Relaxed surfaces of N10Zr10O (P1)

Miller indices refer to the conventional cell with roughly a = 5.6 Å, b = 5.6 Å, c = 29.1 Å, alpha = 91.8°, beta = 86.3°, gamma = 120.0°. A slab's termination, or an adsorbate's site, needn't be the most stable one. Unless it was free, the lattice is the bulk crystal's, which may come from another functional.

A (2-12) slab (120 N, 12 O and 120 Zr atoms), relaxed in r2SCAN with the first 109 atoms held:
252
Lattice="9.6314 0 0 -0.0017 29.3203 0 0 0 27.8635" pbc="T T F"
Zr 3.21 3.5 11.639
N -0.002 17.701 11.58
N 3.21 17.701 11.581
N 6.42 17.701 11.58
Zr 0 5.147 11.849
Zr 4.871 27.127 11.825
Zr 7.978 27.129 11.809
Zr 6.421 5.516 11.897
Zr 1.594 27.116 11.906
Zr 1.604 13.502 11.981
Zr 4.814 13.503 11.981
Zr 8.025 13.503 11.98
Zr 3.213 21.647 12.081
Zr 6.42 21.646 12.089
Zr 9.625 21.647 12.082
O 4.66 1.69 12.249
O 1.765 1.689 12.254
N -0.001 9.29 12.378
N 3.209 9.307 12.38
N 6.42 9.293 12.378
O 8.022 1.655 12.522
N 3.215 25.583 12.582
N 6.419 25.582 12.592
N 9.624 25.583 12.581
N -0.001 12.107 12.737
N 3.209 12.11 12.737
N 6.419 12.106 12.737
Zr 1.604 18.865 12.662
Zr 4.815 18.857 12.663
Zr 8.024 18.855 12.662
N 8.039 6.676 12.874
N 3.302 28.382 12.942
N 9.585 28.392 12.862
N 1.507 6.656 13.016
N 4.897 6.654 13.04
N 6.373 28.371 13.021
Zr -0.001 16.056 13.239
Zr 3.208 16.056 13.239
Zr 6.42 16.056 13.241
Zr 1.604 24.18 13.341
Zr 4.814 24.239 13.348
Zr 8.025 24.242 13.349
N 6.362 3.924 13.402
Zr 1.602 10.571 13.48
Zr 4.819 10.571 13.475
Zr 8.022 10.572 13.471
N 0.167 3.899 13.588
N 3.101 3.886 13.689
N 3.21 20.002 13.743
N 6.42 20.004 13.742
N 9.629 20.002 13.743
Zr 8.026 0.012 13.997
Zr 4.817 0.163 14.016
Zr 3.23 7.806 14.028
N 1.604 14.529 13.979
N 4.814 14.529 13.98
N 8.026 14.529 13.979
Zr 6.435 7.798 14.087
Zr 9.596 7.803 14.053
N 3.211 22.823 14.103
N 6.419 22.823 14.101
N 9.629 22.823 14.104
Zr 1.606 2.22 14.279
N 1.604 17.35 14.338
N 4.814 17.35 14.338
N 8.026 17.349 14.339
Zr 8.026 3.148 14.398
Zr 4.816 4.796 14.608
Zr 0.055 26.775 14.583
Zr 3.162 26.777 14.567
Zr 1.605 5.164 14.655
Zr 3.209 13.152 14.738
Zr 6.42 13.15 14.739
Zr 9.63 13.152 14.739
Zr 6.41 26.765 14.664
Zr 1.605 21.295 14.847
Zr 4.809 21.296 14.84
Zr 8.029 21.296 14.839
O 6.581 1.338 15.012
O 9.476 1.339 15.007
N 1.604 8.942 15.137
N 4.814 8.938 15.136
N 8.025 8.956 15.138
O 3.206 1.303 15.28
N 4.808 25.232 15.339
N 8.031 25.232 15.34
Zr -0.001 18.506 15.421
Zr 3.209 18.504 15.42
Zr 6.42 18.513 15.42
N 1.603 25.23 15.35
N 1.604 11.754 15.495
N 4.814 11.756 15.496
N 8.025 11.758 15.496
N 3.223 6.324 15.632
N 4.769 28.04 15.62
N 8.118 28.03 15.7
N 0.082 6.303 15.798
N 6.323 6.305 15.774
N 1.558 28.019 15.779
Zr 1.604 15.705 15.999
Zr 4.815 15.704 15.997
Zr 8.024 15.704 15.997
Zr 6.419 23.829 16.099
Zr -0.002 23.888 16.107
Zr 3.209 23.891 16.107
N 1.547 3.572 16.16
Zr 0.003 10.22 16.233
Zr 3.207 10.22 16.229
Zr 6.417 10.219 16.238
N 1.536 7.557 7.638
N 6.024 0.778 7.68
N 4.905 7.363 7.725
Zr 0 16.754 7.94
Zr 3.209 16.752 7.939
Zr 6.419 16.753 7.939
N 6.211 4.091 8.145
N 0.213 4.377 8.186
Zr 7.837 0.629 8.363
N 3.149 4.405 8.356
N 1.605 15.243 8.439
N 4.814 15.243 8.441
N 8.024 15.246 8.439
Zr 3.269 8.403 8.465
Zr 5.153 2.387 8.597
Zr 6.314 8.414 8.718
Zr 0.139 8.579 8.694
Zr 1.552 5.836 8.82
N 1.604 18.078 8.815
N 4.815 18.077 8.815
N 8.024 18.078 8.813
Zr 4.826 5.502 8.878
Zr 1.568 3.013 8.963
Zr 8.07 3.754 9.051
Zr 3.142 27.296 9.228
Zr 0.001 27.358 9.228
O 9.418 1.872 9.299
Zr 3.209 13.93 9.275
Zr 6.421 13.932 9.277
Zr 9.629 13.934 9.277
Zr 6.348 27.5 9.261
N 4.848 9.636 9.599
N 1.592 9.685 9.648
N 8.021 9.658 9.561
N 4.793 25.869 9.713
O 3.302 1.998 9.791
O 6.831 2.02 9.792
N 1.574 25.852 9.783
N 8.002 25.91 9.791
N 1.6 12.525 9.971
N 4.822 12.515 9.969
N 8.023 12.525 9.964
Zr 3.209 19.128 9.963
Zr 6.421 19.131 9.966
Zr 9.629 19.13 9.964
N 3.195 7.07 10.068
N 4.666 28.565 10.129
N 6.369 7.006 10.236
N 0.087 7.062 10.16
N 1.542 28.683 10.184
N 8.062 28.72 10.172
Zr 1.603 16.41 10.508
Zr 4.816 16.41 10.507
Zr 8.024 16.413 10.506
Zr 3.215 10.933 10.646
Zr 6.423 10.96 10.635
N 1.503 4.224 10.679
Zr -0.002 10.981 10.665
Zr 3.203 24.626 10.662
Zr 6.411 24.638 10.652
Zr 9.625 24.631 10.668
N 5.016 4.166 10.833
N 7.951 4.284 10.997
N 1.604 20.322 10.988
N 4.815 20.324 10.987
N 8.023 20.329 10.987
Zr 3.23 0.345 11.161
Zr 9.576 0.489 11.214
N -0.002 14.885 11.196
N 3.21 14.882 11.194
N 6.42 14.885 11.196
Zr 1.657 8.073 11.338
Zr 4.765 8.115 11.335
Zr 8.051 8.187 11.292
N 1.595 23.192 11.371
N 4.822 23.203 11.371
N 8.007 23.213 11.365
Zr 6.381 2.599 11.701
N 7.797 3.554 16.448
N 4.953 3.611 16.486
N 1.604 19.631 16.527
N 4.811 19.632 16.525
N 8.029 19.632 16.525
N -0.002 14.155 16.726
N 3.212 14.151 16.724
N 6.42 14.158 16.726
Zr 1.659 7.583 16.814
Zr 4.729 7.572 16.824
Zr 6.4 1.772 16.932
N 4.812 22.446 16.887
N 1.601 22.452 16.886
N 8.031 22.46 16.89
Zr 3.209 28.976 16.889
Zr 3.155 2.654 17.01
Zr 8.087 7.479 16.982
Zr 9.598 29.274 16.975
Zr 9.448 4.588 17.102
N -0.001 17.024 17.08
N 3.21 17.023 17.081
N 6.419 17.025 17.082
Zr 6.402 4.954 17.303
Zr 8.114 26.399 17.345
Zr 1.602 12.747 17.413
Zr 4.819 12.744 17.412
Zr 8.024 12.744 17.414
Zr 4.747 26.265 17.381
Zr 1.557 26.442 17.505
O 1.762 1.036 17.557
Zr 3.212 20.921 17.578
Zr 6.422 20.916 17.583
Zr 9.628 20.924 17.58
O 7.97 0.981 17.741
O 4.599 1.161 17.663
N 6.41 8.66 17.934
N 3.204 8.636 17.985
N 0.029 8.655 17.955
Zr 1.603 18.206 18.131
Zr 4.817 18.203 18.124
Zr 8.025 18.206 18.126
N 3.222 24.736 18.128
N 9.62 24.778 18.125
N 8.12 5.722 18.162
N 6.424 24.903 18.195
N 3.279 27.465 18.191
N 9.568 27.63 18.153
N 0.005 11.462 18.277
N 3.209 11.458 18.268
N 6.417 11.46 18.287
Zr 1.603 9.946 18.803
Zr 4.825 9.951 18.806
Zr 8.022 9.966 18.813
Zr 1.609 23.387 18.804
Zr 4.83 23.415 18.804
Zr 8.007 23.447 18.799
N 6.42 19.249 19.289
N 0 19.251 19.285
N 3.21 19.251 19.282
N 3.214 22.076 19.647
N 9.624 22.084 19.64
N 6.426 22.074 19.654
Zr 1.603 20.567 20.147
Zr 4.812 20.579 20.141
Zr 8.031 20.584 20.142

A (11-1) slab (120 N, 12 O and 120 Zr atoms), relaxed in r2SCAN with the first 109 atoms held:
252
Lattice="9.6317 0 0 3.2089 29.3202 0 0 0 27.8623" pbc="T T F"
Zr 1.607 11.978 11.634
Zr 4.809 11.977 11.63
Zr 8.028 11.977 11.625
N 3.269 5.329 11.703
Zr 4.814 25.648 11.756
Zr 8.025 25.645 11.756
Zr 11.235 25.586 11.764
Zr 3.209 17.462 11.866
Zr 6.42 17.461 11.864
Zr 9.632 17.462 11.865
N 3.258 0.457 12.084
N 4.732 8.059 12.064
N 8.123 8.063 12.088
N 6.33 0.467 12.163
N 9.679 0.477 12.243
N 1.591 8.081 12.23
N 3.209 13.512 12.369
N 6.419 13.516 12.368
N 9.63 13.513 12.369
Zr 4.814 20.261 12.442
Zr 8.025 20.263 12.443
Zr 11.237 20.27 12.441
N 3.216 26.989 12.523
N 6.42 26.988 12.513
N 9.624 26.989 12.523
O 1.609 3.061 12.584
N 3.209 10.699 12.727
N 6.42 10.713 12.725
N 9.63 10.696 12.727
O 4.972 3.096 12.858
O 7.867 3.094 12.851
Zr 3.214 23.053 13.023
Zr 6.419 23.052 13.016
Zr 9.626 23.053 13.024
Zr 4.815 14.909 13.125
Zr 8.025 14.909 13.124
Zr 11.235 14.908 13.125
Zr 3.21 6.922 13.209
Zr 11.246 28.522 13.198
Zr 9.631 6.553 13.256
Zr 4.862 28.534 13.295
Zr 7.969 28.532 13.279
Zr 6.421 4.906 13.466
N 3.21 19.107 13.525
N 6.42 19.107 13.523
N 9.631 19.107 13.523
Zr 3.211 3.977 13.584
Zr 9.633 1.92 13.847
Zr 1.585 9.563 13.834
Zr 4.85 9.56 13.81
Zr 8.011 9.556 13.776
N 4.812 24.58 13.761
N 8.026 24.58 13.759
N 11.236 24.58 13.762
Zr 6.422 1.769 13.866
N 3.21 16.286 13.884
N 6.419 16.286 13.883
N 9.631 16.286 13.883
N 4.814 21.759 14.12
N 8.026 21.761 14.12
N 11.235 21.76 14.121
N 1.713 5.644 14.175
N 4.648 5.656 14.275
Zr 3.212 12.328 14.383
Zr 6.422 12.329 14.392
Zr 9.625 12.329 14.388
N 8.085 5.68 14.461
Zr 6.419 25.937 14.522
Zr 3.209 25.997 14.514
Zr 9.63 25.999 14.514
Zr 4.816 17.813 14.623
Zr 8.025 17.814 14.624
Zr 11.236 17.813 14.622
N 8.074 0.809 14.842
N 3.307 8.415 14.846
N 9.548 8.411 14.822
N 1.514 0.818 14.921
N 4.863 0.829 15.001
N 6.407 8.433 14.988
N 1.603 13.867 15.126
N 4.814 13.865 15.127
N 8.024 13.863 15.127
Zr 3.21 20.615 15.201
Zr 6.421 20.622 15.199
Zr 9.63 20.612 15.2
O 6.424 3.413 15.342
N 4.808 27.34 15.281
N 8.031 27.34 15.281
N 11.236 27.339 15.271
N 4.814 11.047 15.485
N 1.604 11.065 15.483
N 8.025 11.05 15.485
O 3.051 3.446 15.609
O 9.788 3.448 15.616
Zr 4.81 23.404 15.783
Zr 8.03 23.404 15.781
Zr 11.235 23.403 15.774
Zr 3.209 15.261 15.882
Zr 6.419 15.259 15.883
Zr 9.631 15.26 15.883
Zr 4.815 6.905 16.014
Zr 8.026 7.273 15.967
Zr 6.43 28.873 15.956
Zr 12.785 28.883 16.037
Zr 9.678 28.886 16.053
Zr 1.605 5.257 16.224
N 4.815 19.458 16.282
N 8.026 19.458 16.283
N 11.236 19.458 16.281
Zr 3.211 22.337 7.723
Zr 6.421 22.324 7.716
Zr 9.624 22.341 7.721
N 4.81 23.834 8.215
N 8.031 23.841 8.223
N 11.229 23.832 8.209
N 4.814 21.008 8.581
N 8.024 21.008 8.577
N 11.236 21.006 8.573
Zr 3.21 11.703 9.06
Zr 6.422 11.724 9.05
Zr 9.62 11.708 9.057
Zr 6.415 25.144 9.059
Zr 3.194 25.172 9.059
Zr 9.648 25.204 9.064
N 1.604 13.215 9.596
N 4.808 13.219 9.586
N 8.028 13.217 9.577
N 4.878 0.067 9.71
N 6.326 7.479 9.701
Zr 3.207 19.96 9.738
Zr 6.421 19.964 9.733
Zr 9.63 19.964 9.736
N 4.802 26.493 9.736
N 8.035 26.535 9.737
N 11.231 26.66 9.667
N 4.745 29.223 9.672
N 1.609 10.393 9.877
N 4.785 10.412 9.908
N 8.035 10.417 9.929
O 6.478 2.739 10.122
O 9.849 2.918 10.2
O 3.054 2.794 10.307
Zr 4.812 22.678 10.285
Zr 8.028 22.682 10.283
Zr 11.233 22.674 10.28
Zr 6.467 28.199 10.358
Zr 3.211 14.504 10.45
Zr 6.421 14.502 10.45
Zr 9.625 14.501 10.451
Zr 3.277 28.023 10.482
Zr 9.542 28.156 10.518
Zr 8.044 6.711 10.56
Zr 4.998 6.345 10.761
N 4.814 18.78 10.782
N 8.026 18.782 10.783
N 11.235 18.781 10.781
Zr 4.848 1.711 10.888
Zr 8.047 3.529 10.931
Zr 1.66 4.411 10.854
Zr 6.357 9.236 10.881
Zr 1.606 1.413 10.974
Zr 3.155 9.341 11.05
Zr 9.716 9.329 11.039
N 3.212 24.203 10.977
N 6.423 24.209 10.978
N 9.624 24.217 10.973
N 4.814 15.912 11.137
N 8.025 15.915 11.137
N 11.234 15.909 11.14
N 3.213 21.389 11.338
N 6.42 21.389 11.336
N 9.626 21.389 11.338
N 6.65 5.312 11.416
N 9.494 5.368 11.377
Zr 8.067 4.356 16.161
Zr 3.156 9.83 16.524
Zr 9.68 9.872 16.528
N 6.429 24.949 16.492
N 3.202 24.96 16.492
N 9.648 24.971 16.499
Zr 4.871 2.246 16.647
Zr 6.395 9.944 16.571
Zr 1.587 2.102 16.702
N 4.816 16.643 16.667
N 8.024 16.642 16.667
N 11.235 16.639 16.669
N 6.496 6.042 16.866
N 3.207 22.082 16.875
N 6.42 22.081 16.875
N 9.634 22.084 16.876
N 9.431 5.923 17.03
N 3.313 5.981 17.184
Zr 1.599 12.69 17.217
Zr 4.814 12.739 17.198
Zr 8.022 12.717 17.229
Zr 4.821 26.383 17.2
Zr 8.03 26.388 17.195
Zr 11.244 26.396 17.211
Zr 3.209 18.168 17.356
Zr 6.421 18.171 17.355
Zr 9.63 18.167 17.356
N 8.076 8.763 17.627
N 0.149 1.002 17.732
N 3.274 1.119 17.678
N 6.383 1.157 17.691
N 4.727 8.82 17.703
N 1.62 8.827 17.794
N 3.213 14.281 17.893
N 6.422 14.283 17.899
N 9.623 14.273 17.895
Zr 4.815 20.886 17.899
Zr 8.025 20.887 17.898
Zr 11.236 20.887 17.898
O 1.515 3.754 18.074
O 7.616 3.778 18.07
N 6.449 27.608 18.08
N 9.652 27.668 18.07
N 3.221 11.441 18.214
N 3.23 27.627 18.15
N 6.424 11.416 18.302
N 9.598 11.392 18.264
O 5.03 3.63 18.565
Zr 4.816 15.692 18.586
Zr 8.024 15.69 18.586
Zr 11.236 15.686 18.587
Zr 4.882 29.052 18.634
Zr 8.022 29.113 18.636
Zr 11.309 29.259 18.602
Zr 6.377 5.512 18.812
Zr 3.247 4.771 18.901
Zr 9.622 7.257 18.986
Zr 3.265 7.593 19.042
N 3.209 19.835 19.049
N 6.42 19.836 19.049
N 9.631 19.834 19.048
Zr 8.131 10.17 19.145
Zr 4.675 10.337 19.169
Zr 9.294 4.139 19.264
Zr 1.545 10.159 19.398
N 3.207 17 19.423
N 6.42 17.003 19.425
N 9.632 17 19.423
Zr 6.606 2.385 19.499
N 1.668 6.163 19.508
N 8.237 5.844 19.72
N 4.603 6.135 19.678
Zr 4.815 18.512 19.923
Zr 8.025 18.511 19.923
Zr 11.236 18.51 19.923
N 9.541 9.119 20.138
N 8.421 2.529 20.179
N 3.278 9.314 20.225

A (110) slab (120 N, 12 O and 120 Zr atoms), relaxed in r2SCAN with the first 120 atoms held:
252
Lattice="9.6317 0 0 -1.6068 29.0998 0 0 0 28.6869" pbc="T T F"
Zr 0 6.071 11.733
Zr 3.21 6.443 11.721
Zr 3.211 3.476 11.816
Zr 6.421 4.411 11.786
Zr 6.422 1.251 11.886
Zr 0.001 1.403 11.882
Zr 4.814 25.222 12.05
Zr 8.025 25.22 12.05
Zr 1.604 25.16 12.052
Zr 1.605 19.804 12.222
Zr 4.814 19.795 12.222
Zr 8.025 19.797 12.223
Zr 1.603 14.401 12.395
Zr 4.815 14.402 12.394
Zr 8.025 14.402 12.394
Zr 8.011 9.011 12.535
N 1.713 5.08 12.562
Zr 1.585 9.013 12.594
Zr 4.85 9.012 12.569
N 4.648 5.082 12.662
N 1.514 0.204 12.847
N 8.074 0.203 12.768
N 4.863 0.207 12.927
N 8.085 5.088 12.85
N -0.007 26.484 12.94
N 3.216 26.485 12.94
N 6.42 26.484 12.93
Zr -0.006 22.519 13.066
Zr 3.214 22.519 13.065
Zr 6.419 22.519 13.058
N 0 18.543 13.189
N 3.21 18.543 13.19
N 6.42 18.543 13.189
N -0.001 15.701 13.28
N 3.21 15.701 13.281
N 6.419 15.701 13.28
Zr -0.007 11.714 13.407
Zr 3.212 11.714 13.403
Zr 6.422 11.714 13.411
O 6.424 2.747 13.512
N -0.084 7.772 13.468
N 3.307 7.774 13.492
N 6.407 7.778 13.636
O 0.156 2.756 13.788
O 3.051 2.755 13.781
Zr 1.614 27.947 13.757
Zr 7.969 27.949 13.839
N 1.604 23.969 13.946
N 4.812 23.969 13.944
N 8.026 23.97 13.943
Zr 4.862 27.95 13.855
N 1.604 21.127 14.035
N 4.814 21.127 14.034
N 8.026 21.129 14.034
Zr 1.604 17.151 14.16
Zr 4.816 17.151 14.161
Zr 8.025 17.152 14.162
N 1.603 13.175 14.288
N 4.814 13.173 14.288
N 8.024 13.171 14.288
N 4.814 10.334 14.378
N 8.025 10.337 14.379
N 1.604 10.352 14.378
Zr 4.815 6.16 14.512
Zr 8.026 6.531 14.5
Zr 8.027 3.564 14.595
Zr 1.605 4.5 14.565
Zr 1.606 1.339 14.665
Zr 4.817 1.492 14.661
Zr 6.419 25.249 14.831
Zr -0.001 25.311 14.829
Zr 3.209 25.308 14.828
Zr -0.002 19.883 15.001
Zr 3.21 19.885 15.002
Zr 6.421 19.892 15.001
Zr -0.001 14.491 15.173
Zr 3.209 14.491 15.173
Zr 6.419 14.489 15.174
N 6.529 5.168 15.341
Zr 0.034 9.101 15.348
Zr 3.195 9.1 15.314
N -0.168 5.171 15.441
Zr 6.401 9.101 15.373
N 3.258 0.291 15.546
N 6.329 0.293 15.626
N 3.269 5.176 15.629
N 0.047 0.296 15.706
N 1.604 26.573 15.709
N 4.808 26.573 15.719
N 8.031 26.573 15.719
Zr 1.603 22.607 15.837
Zr 4.81 22.607 15.845
Zr 8.03 22.607 15.844
N 1.604 18.632 15.968
N 4.815 18.632 15.968
N 8.026 18.632 15.969
N 1.603 15.79 16.059
N 4.815 15.79 16.059
N 8.026 15.789 16.06
N 4.732 7.861 16.247
Zr 1.606 11.802 16.19
Zr 4.809 11.802 16.186
Zr 8.028 11.802 16.181
O 1.608 2.836 16.291
N 8.122 7.862 16.271
N 1.591 7.867 16.415
Zr 6.43 28.035 16.536
O 4.972 2.845 16.567
O 7.866 2.844 16.56
Zr 0.046 28.038 16.634
Zr 3.153 28.038 16.618
N -0.004 24.058 16.723
N 3.21 24.058 16.722
N 6.42 24.058 16.725
N -0.002 21.216 16.813
N 3.21 21.218 16.813
N 6.42 21.216 16.814
Zr 0 17.239 16.94
Zr 3.209 17.24 16.941
Zr 6.42 17.239 16.939
Zr -0.009 22.322 7.714
Zr 3.212 22.318 7.714
Zr 6.419 22.304 7.706
Zr 3.205 11.558 8.046
Zr -0.003 11.537 8.055
Zr 6.415 11.517 8.068
N 1.599 23.754 8.34
N 1.603 20.912 8.435
N 4.814 20.913 8.44
N 8.024 20.915 8.44
N 4.808 23.757 8.352
N 8.03 23.761 8.355
N 1.6 12.998 8.697
N 4.819 12.988 8.701
N 8.018 12.981 8.704
N 4.822 10.131 8.796
N 8.021 10.121 8.799
N 1.591 10.156 8.766
Zr 0.016 25.031 9.323
Zr 3.189 25.01 9.319
Zr 6.416 24.974 9.315
Zr -0.002 19.764 9.492
Zr 3.208 19.762 9.493
Zr 6.42 19.766 9.487
Zr -0.003 14.218 9.671
Zr 3.208 14.222 9.665
Zr 6.419 14.217 9.671
Zr 0.005 8.927 9.826
Zr 3.198 9.013 9.814
Zr 6.422 8.872 9.863
N 4.798 26.261 10.118
N 8.036 26.286 10.123
N 1.598 26.433 10.055
Zr 1.601 22.404 10.296
Zr 4.812 22.409 10.302
Zr 8.027 22.412 10.301
N 1.603 18.473 10.397
N 4.814 18.472 10.397
N 8.026 18.473 10.398
N 4.737 29 10.359
N -1.562 29.086 10.392
N 1.602 15.578 10.474
N 4.815 15.577 10.472
N 8.024 15.576 10.471
Zr 1.597 11.635 10.64
Zr 4.819 11.621 10.638
Zr 8.021 11.607 10.636
N 1.595 7.594 10.723
N 8.113 7.689 10.703
N 4.714 7.752 10.709
Zr 6.44 27.89 10.881
Zr 3.283 27.723 11.006
Zr -0.093 27.808 11.034
O 1.64 2.587 11.117
O 5.066 2.907 11.114
N -0.008 23.87 11.134
N 3.213 23.86 11.136
N 6.42 23.862 11.138
N -0.006 21.025 11.229
N 3.213 21.025 11.228
N 6.42 21.025 11.226
O 7.84 2.72 11.308
Zr 0 17.048 11.292
Zr 6.419 17.048 11.288
Zr 3.208 17.051 11.292
N 6.416 10.226 11.534
N -0.004 13.079 11.488
N 3.21 13.083 11.482
N 6.418 13.083 11.487
N 0.004 10.219 11.555
N 3.203 10.243 11.57
N 6.422 13.309 17.046
N 6.414 10.42 17.123
N -0.002 13.307 17.051
N 3.209 13.307 17.056
Zr 3.205 3.687 17.216
N 0.041 10.398 17.166
N 3.217 10.379 17.155
Zr 6.392 4.583 17.295
Zr -0.018 6.254 17.297
Zr 3.197 6.601 17.277
Zr 6.48 1.427 17.455
Zr 0.02 1.554 17.494
Zr 1.593 25.424 17.543
Zr 4.805 25.41 17.527
Zr 8.019 25.432 17.54
Zr 1.604 19.911 17.709
Zr 4.814 19.909 17.71
Zr 8.025 19.909 17.711
Zr 1.605 14.648 17.887
Zr 4.814 14.648 17.887
Zr 8.025 14.647 17.888
N 1.683 5.24 18.025
Zr 8.031 9.124 17.986
Zr 1.596 9.081 18.138
Zr 4.902 9.066 18.112
N 4.622 5.2 18.165
N 1.519 0.336 18.428
N 8.077 0.315 18.378
N 8.016 5.353 18.381
N 4.885 0.377 18.522
N 0.008 26.603 18.543
N 6.382 26.559 18.509
N 3.215 26.64 18.563
N -0.001 18.74 18.758
N 3.209 18.741 18.758
N 6.42 18.74 18.757
N -0.091 7.937 18.886
N 3.356 7.916 18.936
N -0.001 15.872 18.861
N 3.209 15.872 18.861
N 6.42 15.87 18.864
O 2.851 2.78 19.07
O 6.356 2.836 19.099
N 6.527 8.24 19.246
Zr 4.911 27.969 19.205
Zr 7.97 27.981 19.239
Zr 1.601 28.148 19.257
O 0.11 2.749 19.52
Zr 1.604 17.331 19.505
Zr 4.815 17.329 19.505
Zr 8.024 17.327 19.506
Zr 4.454 1.944 19.858
Zr 1.539 4.589 19.987
Zr 7.947 4.017 20.119
Zr 4.658 6.112 20.072
Zr 7.995 6.827 20.053
Zr 1.41 1.253 20.348
N 6.55 5.438 20.716
N -0.246 5.3 20.785
N 3.288 0.639 20.855
N 3.257 5.042 20.903
